Relaxed structures from a DFT study of B on Si's site at the perfect screw dislocation in Si (Fd-3m)

They can include metastable forms and reference structures, such as a clean host or a free molecule. Learned potentials proposed many of the starting structures, and made any amorphous part.

The defect in the dipole's cell (BSi575, charge -1), relaxed in r2SCAN:
576
Lattice="20.3435 -18.8596 1.9249 19.8426 18.8596 -1.9245 0 0 15.3992" pbc="T T T"
Si 28.888 9.806 -0.953
Si 13.283 8.968 -0.689
Si 26.655 9.06 -0.728
Si 13.28 6.612 -0.625
Si 15.503 9.773 -0.55
Si 24.412 13.005 -0.571
Si 17.766 5.874 -0.458
Si 24.448 5.878 -0.509
Si 19.974 9.035 -0.49
Si 22.197 9.837 -0.531
Si 15.501 12.131 -0.518
Si 22.189 12.197 -0.481
Si 19.985 6.679 -0.446
Si 17.721 12.932 -0.442
Si 17.797 3.52 -0.317
Si 24.482 3.512 -0.34
Si 17.698 15.288 -0.31
Si 19.91 16.102 -0.288
Si 13.576 -0.452 0.049
Si 15.742 0.363 -0.027
Si 22.349 0.411 -0.018
Si 39.056 0.384 0.012
Si 19.848 18.455 -0.043
Si 5.596 0.44 0.081
Si 26.536 -0.274 0.216
Si 28.734 0.527 0.298
Si 24.651 -3.495 0.403
Si 13.507 -2.812 0.36
Si 5.487 2.786 0.358
Si 34.518 3.469 0.391
Si 32.297 2.648 0.516
Si 11.321 -3.704 0.644
Si 26.853 -2.638 0.552
Si 7.718 3.51 0.608
Si 11.307 -6.024 0.719
Si 7.71 5.886 0.703
Si 29.136 -6.658 0.839
Si 29.994 6.641 0.85
Si 30.012 9.007 0.922
Si 9.055 -6.693 1.045
Si 9.925 6.658 1.049
Si 9.922 9.023 0.97
Si 31.353 -5.895 1.186
Si 27.741 5.949 1.174
Si 12.159 9.765 1.192
Si 25.546 9.842 1.243
Si 31.341 -3.52 1.284
Si 27.682 3.617 1.254
Si 14.41 5.846 1.347
Si 25.545 12.207 1.303
Si 6.763 -2.667 1.38
Si 12.206 2.679 1.351
Si 16.634 6.645 1.441
Si 23.33 6.694 1.408
Si 16.625 9.001 1.392
Si 23.32 9.053 1.376
Si 18.847 9.804 1.435
Si 14.377 12.914 1.395
Si 4.544 -3.491 1.502
Si 33.574 -2.8 1.533
Si 14.428 3.487 1.493
Si 21.108 5.895 1.484
Si 18.837 12.16 1.478
Si 21.057 12.963 1.468
Si 10.289 -0.55 1.604
Si 25.553 2.524 1.563
Si 18.925 2.734 1.64
Si 21.139 3.538 1.617
Si 21.027 15.319 1.608
Si 33.455 -0.455 1.812
B 25.503 0.442 1.821
Si 23.604 -0.277 1.908
Si 2.196 0.415 1.908
Si 12.409 0.354 1.883
Si 19.002 0.383 1.904
Si 35.685 0.358 1.912
Si 16.793 -0.431 1.955
Si 6.677 -0.341 2.028
Si 19.155 -16.123 2.182
Si 21.367 -15.306 2.202
Si 21.313 -3.503 2.204
Si 16.836 -2.784 2.185
Si 23.519 -2.648 2.246
Si 21.347 -12.95 2.333
Si 19.103 -6.686 2.337
Si 21.323 -5.866 2.345
Si 14.623 -3.591 2.29
Si 35.65 2.703 2.266
Si 4.361 3.576 2.285
Si 16.881 -12.218 2.373
Si 23.566 -12.146 2.408
Si 16.88 -9.857 2.423
Si 23.566 -9.787 2.439
Si 19.102 -9.047 2.38
Si 14.631 -5.947 2.42
Si 14.657 -13.026 2.465
Si 25.789 -6.623 2.512
Si 10.156 -2.775 2.512
Si 12.406 -9.102 2.624
Si 25.785 -8.978 2.576
Si 12.415 -6.75 2.63
Si 28.019 -3.481 2.577
Si 31.143 3.48 2.56
Si 28.022 -5.849 2.704
Si 8.814 2.868 2.655
Si 31.149 5.842 2.698
Si 28.766 0.558 2.799
Si 8.712 0.562 2.931
Si 28.89 9.819 2.901
Si 7.935 -5.872 3.037
Si 11.058 5.853 3.043
Si 32.504 -6.744 3.109
Si 28.898 2.858 3.078
Si 26.662 9.059 3.145
Si 7.947 -3.502 3.155
Si 30.229 -2.768 3.228
Si 11.062 3.485 3.183
Si 13.284 6.637 3.231
Si 26.66 6.699 3.154
Si 13.276 9 3.167
Si 24.449 5.888 3.315
Si 15.504 9.781 3.3
Si 22.195 9.83 3.315
Si 15.495 12.138 3.332
Si 24.409 12.994 3.267
Si 34.706 -3.589 3.449
Si 24.476 3.524 3.422
Si 17.759 5.867 3.389
Si 19.981 6.672 3.397
Si 19.972 9.029 3.357
Si 22.188 12.189 3.366
Si 17.715 12.94 3.41
Si 3.394 -2.721 3.485
Si 26.616 -0.242 3.496
Si 15.569 2.698 3.475
Si 17.786 3.511 3.525
Si 17.69 15.297 3.543
Si 36.92 -2.786 3.554
Si 22.255 2.758 3.567
Si 19.903 16.106 3.566
Si 3.241 -0.379 3.823
Si 20.15 -0.397 3.837
Si 36.867 -0.432 3.784
Si 15.615 0.355 3.829
Si 22.356 0.406 3.774
Si 39.076 0.383 3.836
Si 19.828 18.457 3.831
Si 13.388 -0.459 3.931
Si 5.407 0.436 3.9
Si 32.47 0.352 3.86
Si 22.494 -16.094 4.101
Si 18.027 -15.346 4.14
Si 17.962 -3.565 4.123
Si 20.174 -2.747 4.097
Si 30.341 -0.543 4.137
Si 24.638 -3.472 4.22
Si 13.493 -2.804 4.208
Si 5.473 2.795 4.21
Si 18.006 -12.988 4.277
Si 24.688 -12.93 4.335
Si 20.226 -12.178 4.267
Si 20.223 -9.819 4.307
Si 22.444 -9.01 4.348
Si 15.76 -6.725 4.331
Si 22.444 -6.649 4.294
Si 17.978 -5.92 4.254
Si 26.821 -2.573 4.303
Si 34.512 3.484 4.253
Si 13.535 -12.244 4.435
Si 15.758 -9.082 4.364
Si 24.663 -5.834 4.39
Si 32.289 2.678 4.392
Si 26.91 -12.146 4.506
Si 13.539 -9.891 4.501
Si 26.91 -9.791 4.518
Si 11.261 -3.529 4.458
Si 7.658 3.687 4.495
Si 11.266 -5.905 4.554
Si 7.67 6.006 4.569
Si 29.142 -6.677 4.69
Si 30.016 6.647 4.69
Si 29.138 -9.036 4.765
Si 9.927 9.031 4.822
Si 30.019 9.011 4.765
Si 9.051 -6.675 4.902
Si 9.922 6.672 4.895
Si 31.395 -6.016 5.019
Si 27.802 5.875 5.036
Si 31.401 -3.697 5.092
Si 27.805 3.5 5.127
Si 12.157 9.781 5.069
Si 25.532 9.863 5.088
Si 6.773 -2.699 5.2
Si 12.216 2.651 5.228
Si 14.41 5.833 5.194
Si 23.326 6.684 5.246
Si 16.626 9 5.239
Si 23.318 9.046 5.221
Si 25.532 12.218 5.155
Si 4.551 -3.507 5.34
Si 14.437 3.47 5.346
Si 21.101 5.9 5.332
Si 16.634 6.64 5.29
Si 18.85 9.803 5.282
Si 18.842 12.161 5.323
Si 14.379 12.915 5.255
Si 21.064 12.967 5.314
Si 33.588 -2.812 5.38
Si 25.571 2.778 5.379
Si 8.693 0.532 5.454
Si 18.914 2.735 5.484
Si 21.124 3.547 5.46
Si 21.038 15.325 5.452
Si 25.694 0.432 5.592
Si 33.65 -0.452 5.688
Si 6.573 -0.373 5.733
Si 23.467 -0.361 5.746
Si 18.999 0.383 5.713
Si 16.802 -0.432 5.751
Si 2.193 0.414 5.807
Si 35.818 0.36 5.768
Si 12.306 0.324 5.877
Si 19.163 -16.125 6.026
Si 21.375 -15.314 6.048
Si 16.832 -2.783 6.023
Si 14.621 -3.593 6.133
Si 21.297 -3.523 6.057
Si 23.512 -2.705 6.099
Si 35.671 2.701 6.107
Si 4.357 3.575 6.14
Si 21.354 -12.956 6.18
Si 16.88 -12.213 6.226
Si 19.1 -9.048 6.232
Si 19.097 -6.691 6.189
Si 21.316 -5.88 6.197
Si 14.658 -13.018 6.325
Si 23.573 -12.15 6.257
Si 16.879 -9.855 6.275
Si 23.567 -9.792 6.287
Si 14.634 -5.948 6.259
Si 12.407 -9.092 6.445
Si 25.793 -9.006 6.419
Si 12.411 -6.734 6.431
Si 25.787 -6.641 6.351
Si 27.986 -3.459 6.365
Si 8.823 2.756 6.361
Si 31.118 3.48 6.438
Si 28.005 -5.835 6.53
Si 10.166 -2.884 6.505
Si 31.133 5.848 6.556
Si 30.351 -0.574 6.659
Si 28.891 9.811 6.745
Si 10.272 -0.578 6.781
Si 7.918 -5.867 6.894
Si 30.241 -2.879 6.929
Si 11.042 5.85 6.887
Si 32.498 -6.723 7.006
Si 7.918 -3.501 7.033
Si 11.031 3.48 7.006
Si 26.654 6.72 6.961
Si 13.283 8.968 7.011
Si 26.656 9.068 6.969
Si 28.909 2.755 7.078
Si 13.28 6.612 7.075
Si 15.504 9.773 7.15
Si 24.413 13.004 7.127
Si 17.767 5.874 7.24
Si 24.439 5.919 7.172
Si 19.975 9.036 7.209
Si 22.2 9.833 7.163
Si 15.501 12.131 7.182
Si 22.19 12.194 7.216
Si 34.703 -3.59 7.305
Si 3.414 -2.722 7.327
Si 15.585 2.706 7.333
Si 24.454 3.565 7.301
Si 19.986 6.68 7.25
Si 17.721 12.932 7.258
Si 36.914 -2.784 7.415
Si 22.241 2.766 7.404
Si 17.796 3.52 7.379
Si 17.698 15.288 7.389
Si 19.91 16.101 7.412
Si 32.387 0.322 7.564
Si 22.297 0.413 7.629
Si 13.58 -0.451 7.746
Si 3.37 -0.378 7.681
Si 20.091 -0.4 7.682
Si 26.658 -0.365 7.676
Si 36.865 -0.434 7.683
Si 15.748 0.363 7.665
Si 39.056 0.384 7.711
Si 19.847 18.454 7.658
Si 5.596 0.441 7.781
Si 20.161 -2.751 7.946
Si 22.488 -16.091 7.962
Si 18.039 -15.34 7.985
Si 17.949 -3.562 7.97
Si 28.776 0.532 7.989
Si 18.013 -12.985 8.124
Si 20.231 -12.178 8.112
Si 22.44 -6.658 8.145
Si 17.968 -5.919 8.104
Si 24.644 -3.495 8.085
Si 13.509 -2.811 8.058
Si 5.487 2.786 8.058
Si 34.521 3.469 8.091
Si 24.69 -12.927 8.194
Si 20.224 -9.822 8.155
Si 15.752 -9.082 8.215
Si 22.445 -9.015 8.196
Si 15.749 -6.724 8.182
Si 24.662 -5.854 8.237
Si 26.865 -2.684 8.224
Si 32.302 2.648 8.214
Si 13.523 -12.232 8.289
Si 13.524 -9.867 8.349
Si 11.323 -3.702 8.343
Si 7.719 3.512 8.307
Si 26.905 -12.124 8.404
Si 26.907 -9.772 8.394
Si 11.309 -6.022 8.418
Si 7.71 5.887 8.402
Si 29.136 -6.652 8.528
Si 30.013 6.667 8.549
Si 29.141 -9.02 8.613
Si 30.022 9.026 8.622
Si 9.056 -6.689 8.744
Si 9.924 6.662 8.749
Si 9.92 9.029 8.669
Si 31.354 -5.895 8.884
Si 27.75 3.682 8.95
Si 27.762 6.001 8.874
Si 12.159 9.765 8.891
Si 25.547 9.845 8.943
Si 31.342 -3.52 8.977
Si 14.412 5.845 9.047
Si 25.546 12.209 9.003
Si 6.764 -2.667 9.079
Si 12.207 2.679 9.051
Si 16.636 6.644 9.141
Si 23.326 6.702 9.109
Si 16.627 9.001 9.091
Si 23.319 9.059 9.076
Si 18.849 9.804 9.134
Si 14.376 12.914 9.095
Si 4.545 -3.491 9.201
Si 33.576 -2.802 9.231
Si 25.564 2.791 9.236
Si 14.429 3.486 9.193
Si 21.106 5.901 9.184
Si 18.838 12.16 9.178
Si 21.059 12.96 9.167
Si 10.293 -0.549 9.304
Si 18.919 2.736 9.339
Si 21.131 3.545 9.317
Si 21.028 15.316 9.307
Si 33.466 -0.457 9.512
Si 25.508 0.432 9.538
Si 23.34 -0.377 9.615
Si 2.195 0.415 9.608
Si 12.415 0.354 9.583
Si 18.996 0.385 9.603
Si 35.692 0.358 9.613
Si 16.789 -0.43 9.654
Si 6.678 -0.341 9.727
Si 19.156 -16.123 9.881
Si 21.367 -15.306 9.902
Si 21.283 -3.536 9.906
Si 16.837 -2.783 9.884
Si 21.347 -12.95 10.032
Si 19.091 -6.698 10.036
Si 21.309 -5.89 10.046
Si 14.624 -3.588 9.989
Si 23.493 -2.719 9.95
Si 35.652 2.703 9.966
Si 4.361 3.576 9.985
Si 16.88 -12.221 10.073
Si 23.566 -12.145 10.107
Si 16.876 -9.862 10.123
Si 23.566 -9.787 10.139
Si 19.097 -9.056 10.08
Si 14.634 -5.944 10.119
Si 14.657 -13.027 10.164
Si 25.789 -6.62 10.21
Si 10.158 -2.774 10.211
Si 12.414 -9.092 10.323
Si 25.785 -8.977 10.275
Si 12.419 -6.743 10.33
Si 28.033 -3.483 10.277
Si 31.148 3.478 10.26
Si 28.025 -5.851 10.399
Si 8.814 2.869 10.354
Si 31.15 5.843 10.399
Si 28.79 0.56 10.513
Si 8.713 0.562 10.63
Si 28.892 9.825 10.603
Si 7.936 -5.87 10.736
Si 11.058 5.854 10.742
Si 32.503 -6.743 10.808
Si 28.9 2.865 10.792
Si 26.662 9.067 10.848
Si 7.949 -3.5 10.855
Si 30.242 -2.767 10.926
Si 11.062 3.486 10.882
Si 13.284 6.637 10.93
Si 26.662 6.71 10.862
Si 13.276 9 10.867
Si 24.439 5.923 11.033
Si 15.504 9.781 11
Si 22.197 9.826 11.021
Si 15.494 12.138 11.032
Si 24.409 12.994 10.968
Si 34.706 -3.589 11.15
Si 17.76 5.867 11.09
Si 19.981 6.674 11.1
Si 19.972 9.03 11.058
Si 22.189 12.186 11.068
Si 17.715 12.94 11.11
Si 3.394 -2.722 11.184
Si 15.57 2.698 11.176
Si 17.787 3.51 11.229
Si 24.46 3.57 11.166
Si 17.689 15.296 11.243
Si 36.92 -2.786 11.254
Si 22.247 2.766 11.265
Si 19.903 16.104 11.266
Si 26.759 -0.327 11.445
Si 3.241 -0.38 11.522
Si 36.866 -0.432 11.488
Si 15.62 0.356 11.534
Si 22.301 0.416 11.533
Si 39.075 0.383 11.538
Si 19.828 18.456 11.532
Si 13.392 -0.458 11.633
Si 20.111 -0.4 11.558
Si 5.407 0.435 11.599
Si 32.487 0.354 11.561
Si 22.494 -16.094 11.801
Si 18.028 -15.346 11.84
Si 17.958 -3.567 11.825
Si 20.169 -2.752 11.804
Si 30.366 -0.546 11.843
Si 24.635 -3.479 11.942
Si 13.495 -2.803 11.909
Si 5.473 2.795 11.91
Si 18.006 -12.989 11.977
Si 24.688 -12.929 12.035
Si 20.226 -12.179 11.967
Si 20.221 -9.821 12.007
Si 22.444 -9.014 12.049
Si 15.758 -6.726 12.032
Si 22.439 -6.654 11.997
Si 17.976 -5.922 11.956
Si 34.513 3.485 11.953
Si 13.537 -12.245 12.136
Si 15.757 -9.084 12.064
Si 24.661 -5.842 12.092
Si 26.854 -2.655 12.059
Si 32.291 2.678 12.096
Si 26.91 -12.146 12.205
Si 13.539 -9.891 12.202
Si 26.91 -9.79 12.217
Si 11.262 -3.527 12.158
Si 7.658 3.686 12.194
Si 11.268 -5.903 12.255
Si 7.67 6.006 12.268
Si 29.138 -6.667 12.397
Si 30.014 6.645 12.391
Si 29.136 -9.029 12.467
Si 9.927 9.032 12.521
Si 30.019 9.009 12.466
Si 9.052 -6.671 12.603
Si 9.922 6.672 12.594
Si 31.395 -6.016 12.719
Si 27.799 5.874 12.74
Si 31.404 -3.697 12.794
Si 27.803 3.499 12.842
Si 12.157 9.781 12.769
Si 25.531 9.864 12.793
Si 6.773 -2.699 12.9
Si 12.216 2.65 12.928
Si 14.41 5.833 12.894
Si 16.626 8.999 12.939
Si 23.317 9.046 12.933
Si 25.531 12.219 12.857
Si 4.551 -3.508 13.04
Si 14.437 3.47 13.047
Si 21.101 5.901 13.035
Si 16.634 6.64 12.991
Si 23.326 6.684 12.975
Si 18.85 9.803 12.983
Si 18.842 12.161 13.023
Si 14.379 12.915 12.954
Si 21.063 12.967 13.015
Si 33.59 -2.811 13.081
Si 25.57 2.774 13.098
Si 8.693 0.531 13.152
Si 18.917 2.734 13.188
Si 21.128 3.548 13.17
Si 21.038 15.325 13.152
Si 33.647 -0.453 13.398
Si 6.573 -0.374 13.432
Si 18.997 0.384 13.444
Si 25.698 0.439 13.43
Si 16.8 -0.432 13.464
Si 23.469 -0.361 13.467
Si 2.194 0.413 13.507
Si 35.816 0.359 13.473
Si 12.306 0.324 13.577
Si 19.163 -16.126 13.726
Si 21.375 -15.314 13.748
Si 16.832 -2.783 13.727
Si 14.621 -3.593 13.835
Si 21.297 -3.524 13.763
Si 23.512 -2.706 13.818
Si 35.67 2.701 13.809
Si 4.357 3.574 13.84
Si 21.353 -12.957 13.881
Si 16.881 -12.213 13.926
Si 19.1 -9.049 13.933
Si 19.096 -6.691 13.891
Si 21.316 -5.881 13.9
Si 14.658 -13.017 14.026
Si 23.572 -12.151 13.957
Si 16.878 -9.855 13.976
Si 23.566 -9.794 13.989
Si 14.634 -5.949 13.961
Si 12.406 -9.093 14.146
Si 25.793 -9.008 14.12
Si 12.41 -6.734 14.132
Si 25.784 -6.645 14.057
Si 27.99 -3.464 14.118
Si 8.823 2.755 14.061
Si 31.11 3.475 14.139
Si 28.001 -5.839 14.249
Si 10.165 -2.884 14.205
Si 31.13 5.842 14.257
Si 30.32 -0.574 14.365
Si 10.271 -0.578 14.48
Si 7.918 -5.867 14.596
Si 30.248 -2.881 14.633
Si 11.042 5.849 14.585
Si 32.498 -6.723 14.707
Si 7.917 -3.501 14.734
Si 11.031 3.48 14.704
Si 26.649 6.71 14.668
Si 28.903 2.745 14.79
Si 34.702 -3.59 15.006
Si 3.413 -2.723 15.026
Si 15.586 2.706 15.034
Si 36.914 -2.784 15.115
Si 22.253 2.756 15.104
Si 32.365 0.322 15.266
Si 3.371 -0.378 15.38
Si 20.128 -0.396 15.401
Si 36.864 -0.434 15.386
Si 22.488 -16.092 15.662
Si 18.038 -15.34 15.685
Si 17.953 -3.56 15.673
Si 20.165 -2.745 15.652
Si 18.013 -12.985 15.824
Si 20.231 -12.178 15.813
Si 22.441 -6.657 15.847
Si 17.971 -5.916 15.806
Si 24.69 -12.929 15.894
Si 20.225 -9.821 15.855
Si 15.751 -9.082 15.916
Si 22.444 -9.014 15.898
Si 15.751 -6.724 15.884
Si 24.661 -5.853 15.94
Si 13.519 -12.234 15.99
Si 26.905 -12.126 16.103
Si 13.523 -9.869 16.05
Si 26.907 -9.774 16.095
Si 29.141 -9.024 16.315
